Relaxed structures from a DFT study of an interstitial O2 molecule in amorphous In-Ga-Zn oxide (In:Ga:Zn = 3:1:2)

They can include metastable forms and reference structures, such as a clean host or a free molecule. Learned potentials proposed many of the starting structures, and made any amorphous part.

A periodic cell (Ga12In36O98Zn24, charge -2), relaxed in HSE06:
170
Lattice="12.8884 0 0 0 12.8884 0 0 0 12.8884" pbc="T T T"
In 10.49 2.075 0.013
In 9.206 5.228 0.039
In 0.477 12.379 0.022
O 3.346 5.806 0.109
Zn 3.498 1.263 0.153
O 9.764 10.385 0.218
O 9.041 0.324 0.394
O 10.594 7.039 0.399
O 4.364 2.96 0.53
In 6.504 3.061 0.505
O 12.764 9.88 0.454
O 8.59 2.823 0.74
O 4.785 10.47 1.134
O 1.952 1.083 1.238
O 0.459 7.216 1.236
O 7.985 7.636 1.415
Zn 11.239 10.759 1.376
Ga 5.642 12.235 1.439
O 0.352 4.544 1.495
Zn 6.536 6.102 1.466
O 5.077 7.441 1.465
In 6.409 9.162 1.468
In 0.314 2.432 1.584
In 1.445 9.049 1.681
O 7.324 11.333 1.656
O 12.379 12.405 1.838
O 6.54 1.102 1.959
Ga 8.394 1.389 1.97
O 9.765 5.206 2.055
In 11.72 6.084 2.063
O 2.193 10.958 2.12
O 11.131 2.211 2.155
O 6.102 4.299 2.192
Zn 4.237 3.752 2.431
Zn 2.951 0.992 2.95
O 3.173 5.238 3.014
O 4.58 12.453 2.969
O 10.482 10.9 3.136
Zn 11.076 0.401 3.249
In 8.932 6.981 3.223
In 3.956 10.394 3.221
O 9.136 0.349 3.34
O 2.804 8.448 3.286
O 8.234 2.798 3.448
O 5.822 9.418 3.424
O 1.191 2.595 3.461
In 4.314 6.905 3.466
O 10.956 7.476 3.53
O 0.16 9.706 3.537
In 8.462 11.141 3.458
In 0.758 11.74 3.462
In 10.2 3.704 3.618
O 6.742 6.575 3.555
O 4.223 2.26 3.765
In 1.298 4.688 3.752
O 11.998 4.854 3.85
In 5.827 0.858 3.998
In 7.017 4.406 4.109
O 8.695 9.043 4.161
O 2.218 0.036 4.446
In 10.986 9.469 4.534
O 8.951 5.268 4.551
O 12.43 0.193 4.673
O 7.101 12.039 4.706
O 1.101 6.535 4.835
Zn 8.531 1.486 4.945
In 6.781 8.36 4.901
In 1.339 8.705 4.94
O 5.251 4.603 5.13
Zn 11.933 6.449 5.053
In 0.956 1.8 5.344
O 10.215 2.306 5.285
O 3.689 10.347 5.294
Zn 3.885 3.289 5.515
O 4.825 7.407 5.463
O 6.728 1.772 5.628
O 2.059 3.985 5.683
O 12.14 8.395 5.914
O 1.117 10.663 6.141
O 10.748 10.957 6.125
In 2.94 12 6.259
O 7.52 7.069 6.412
Ga 6.627 11.487 6.408
Zn 8.832 5.579 6.473
Zn 4.13 8.912 6.493
O 6.585 9.673 6.543
In 2.12 5.978 6.607
In 12.486 12.098 6.635
O 5.117 12.541 6.647
O 12.604 2.895 6.725
In 5.744 5.793 6.784
O 11.345 6.022 6.847
O 2.183 8.14 6.805
O 1.454 0.569 6.947
O 7.335 4.389 6.928
Ga 10.837 2.399 6.985
Ga 5.676 1.379 7.106
O 4.004 2.099 7.109
O 10.47 4.929 7.207
Zn 9.679 11.93 7.348
Zn 11.086 7.883 7.446
O 11.132 0.59 7.628
O 3.863 5.665 7.683
O 7.808 12.141 7.662
In 0.957 9.45 7.907
In 7.377 8.381 8.06
Ga 0.466 3.713 8.164
O 0.916 5.485 8.246
O 9.566 2.753 8.267
Ga 7.853 3.407 8.332
O 9.444 8.007 8.416
O 4.501 9.065 8.388
O 2.994 11.861 8.46
In 2.708 1.175 8.618
O 6.525 2.12 8.603
O 12.767 11.17 8.596
O 6.253 6.691 8.826
O 12.349 8.41 8.921
O 2.043 3.162 9.07
Zn 4.402 7.288 9.172
Zn 3.1 4.823 9.325
Ga 3.706 10.406 9.324
O 9.987 11.586 9.34
O 12.202 3.209 9.54
Zn 12.748 6.49 9.505
Zn 8.02 11.388 9.509
O 7.379 9.614 9.635
In 11.419 0.358 9.744
O 0.825 0.774 9.821
O 2.011 9.679 9.768
O 8.111 4.361 9.893
O 10.974 5.872 9.91
In 11.392 10.199 9.912
In 10.264 3.884 9.994
Ga 9.838 7.247 10.022
O 4.29 1.126 10.127
Zn 1.223 11.708 10.114
Ga 5.526 2.486 10.151
O 3.011 6.57 10.203
O 4.905 4.217 10.415
In 6.705 5.79 10.703
O 10.078 1.571 10.833
O 4.691 10.714 10.837
In 0.724 2.523 10.9
Zn 2.073 8.091 10.887
Zn 6.119 9.319 11.012
Zn 5.414 12.577 11.04
O 10.617 8.664 11.057
O 12.172 11.786 11.162
O 7.449 12.189 11.238
O 8.549 6.863 11.288
Zn 8.283 1.077 11.42
O 0.515 6.924 11.357
O 5.448 7.51 11.438
O 6.656 2.092 11.531
O 1.839 3.815 11.932
O 2.133 11.896 11.869
Zn 3.777 4.205 12.035
O 10.604 4.022 12.077
In 12.145 8.119 12.475
O 7.301 9.694 12.516
O 12.583 1.608 12.576
Zn 3.498 10.748 12.587
O 7.086 5.087 12.691
Ga 4.141 7.402 12.735
In 9.026 8.472 12.656
O 2.799 8.715 12.687
O 4.821 12.855 12.832
In 1.32 5.622 12.887
Ga 8.283 11.459 12.866

A periodic cell (Ga12In36O96Zn24), relaxed in r2SCAN:
168
Lattice="12.8884 0 0 0 12.8884 0 0 0 12.8884" pbc="T T T"
In 10.509 2.017 0.036
O 3.339 5.823 0.02
In 9.171 5.091 0.145
In 0.577 12.34 0.147
Zn 3.513 1.24 0.202
O 9.79 10.331 0.184
O 9.056 0.333 0.363
O 10.542 6.904 0.351
O 12.706 9.829 0.452
O 4.359 2.941 0.591
In 6.485 3.034 0.559
O 8.601 2.843 0.751
O 4.804 10.45 1.112
O 1.946 1.02 1.24
O 0.438 7.173 1.182
O 7.991 7.61 1.43
Zn 11.207 10.764 1.392
O 0.339 4.529 1.544
O 5.111 7.411 1.532
In 6.451 9.156 1.479
Ga 5.681 12.251 1.453
In 0.322 2.413 1.567
Zn 6.572 6.052 1.571
O 7.361 11.343 1.639
In 1.41 9.008 1.657
O 12.352 12.382 1.9
O 6.552 1.119 2.01
Ga 8.41 1.406 1.983
In 11.703 6.008 2.022
O 2.124 10.951 2.092
O 11.149 2.225 2.197
O 9.735 5.157 2.181
O 6.145 4.259 2.3
Zn 4.288 3.685 2.51
O 3.122 5.148 2.92
Zn 2.896 0.987 2.979
O 4.59 12.433 2.978
In 3.948 10.381 3.146
O 9.193 0.31 3.247
O 2.869 8.418 3.164
O 10.53 10.86 3.213
Zn 11.113 0.466 3.308
In 8.966 6.963 3.276
O 11.005 7.482 3.373
O 5.947 9.653 3.43
O 1.169 2.512 3.463
O 8.296 2.811 3.518
In 4.238 6.771 3.476
In 8.477 11.11 3.452
In 0.703 11.674 3.52
O 6.854 6.525 3.636
O 0.214 9.604 3.645
In 10.236 3.68 3.74
O 4.156 2.228 3.839
In 1.289 4.636 3.758
O 12.018 4.855 3.98
In 5.768 0.856 4.079
O 8.71 9.024 4.216
In 7.096 4.367 4.298
In 11.03 9.339 4.491
O 2.191 12.868 4.46
O 12.375 0.085 4.791
O 9.165 5.373 4.835
O 1.183 6.577 4.81
In 6.713 8.404 4.842
O 7.345 12.218 4.813
Zn 8.499 1.317 4.908
In 1.628 8.749 4.949
Zn 11.998 6.487 4.973
O 5.194 4.631 5.094
O 3.494 10.199 5.234
O 10.223 2.113 5.259
In 0.955 1.774 5.383
O 4.725 7.431 5.406
O 6.725 1.942 5.611
Zn 3.83 3.336 5.57
O 1.97 3.912 5.688
O 11.814 8.052 5.965
O 1.054 10.578 6.222
In 2.936 11.959 6.242
O 7.257 7.203 6.424
Ga 6.649 11.557 6.406
O 5.127 12.651 6.38
O 6.39 9.763 6.5
O 10.77 10.546 6.522
Zn 8.796 6.048 6.622
Zn 4.195 8.924 6.553
O 12.53 2.834 6.738
In 2.042 5.952 6.651
In 5.64 5.808 6.782
In 12.505 12.03 6.755
O 7.439 4.586 6.876
O 2.211 8.11 6.9
O 1.44 0.519 6.989
Ga 10.823 2.179 6.96
Ga 5.654 1.473 7.058
O 3.968 2.133 7.149
Zn 10.802 8.697 7.437
Zn 9.665 11.802 7.491
O 3.786 5.419 7.595
O 11.058 0.461 7.685
O 7.793 12.086 7.747
O 0.521 5.489 8.007
In 0.972 9.403 8.006
O 9.677 3.044 8.089
O 9.298 7.603 8.107
In 7.117 8.44 8.082
Ga 7.889 3.487 8.231
Ga 0.387 3.673 8.187
O 3.135 11.816 8.389
O 6.564 2.188 8.534
O 4.638 9.005 8.454
In 2.713 1.156 8.636
O 12.814 11.178 8.736
O 6.166 6.619 8.847
O 12.204 8.479 8.889
O 1.99 3.195 9.082
Zn 3.201 4.731 9.321
Ga 3.76 10.375 9.33
Zn 12.643 6.54 9.431
Zn 4.412 7.288 9.399
O 9.989 11.573 9.478
O 12.168 3.053 9.569
Zn 8.016 11.357 9.597
O 10.884 5.758 9.655
O 7.54 9.514 9.707
In 11.469 0.365 9.829
O 2.078 9.644 9.814
O 0.899 0.732 9.851
O 8.091 4.283 9.886
Ga 9.747 7.139 9.869
O 2.832 6.522 10.004
O 4.341 1.12 10.085
Ga 5.584 2.484 10.123
In 10.241 3.784 10.079
In 11.417 10.225 10.117
Zn 1.245 11.678 10.205
O 4.897 4.198 10.434
In 6.7 5.72 10.714
O 10.032 1.599 10.794
O 4.747 10.707 10.836
In 0.761 2.494 10.929
Zn 2.059 8.018 10.922
O 10.534 8.544 10.97
Zn 6.148 9.31 11.026
Zn 5.415 12.59 11.044
O 8.491 6.824 11.184
O 0.445 6.878 11.287
O 12.196 11.822 11.288
O 7.435 12.177 11.267
Zn 8.266 1.073 11.428
O 5.356 7.52 11.391
O 6.655 2.092 11.547
O 2.191 11.868 11.892
O 1.858 3.727 12.058
O 10.662 4.002 12.142
Zn 3.791 4.159 12.08
In 12.08 8.05 12.461
O 7.314 9.67 12.512
O 12.584 1.56 12.582
In 8.998 8.383 12.596
Zn 3.536 10.703 12.57
O 7.056 5.073 12.734
O 2.789 8.699 12.689
Ga 4.159 7.421 12.813
O 4.858 12.868 12.844
In 1.304 5.589 12.873
Ga 8.318 11.438 12.857
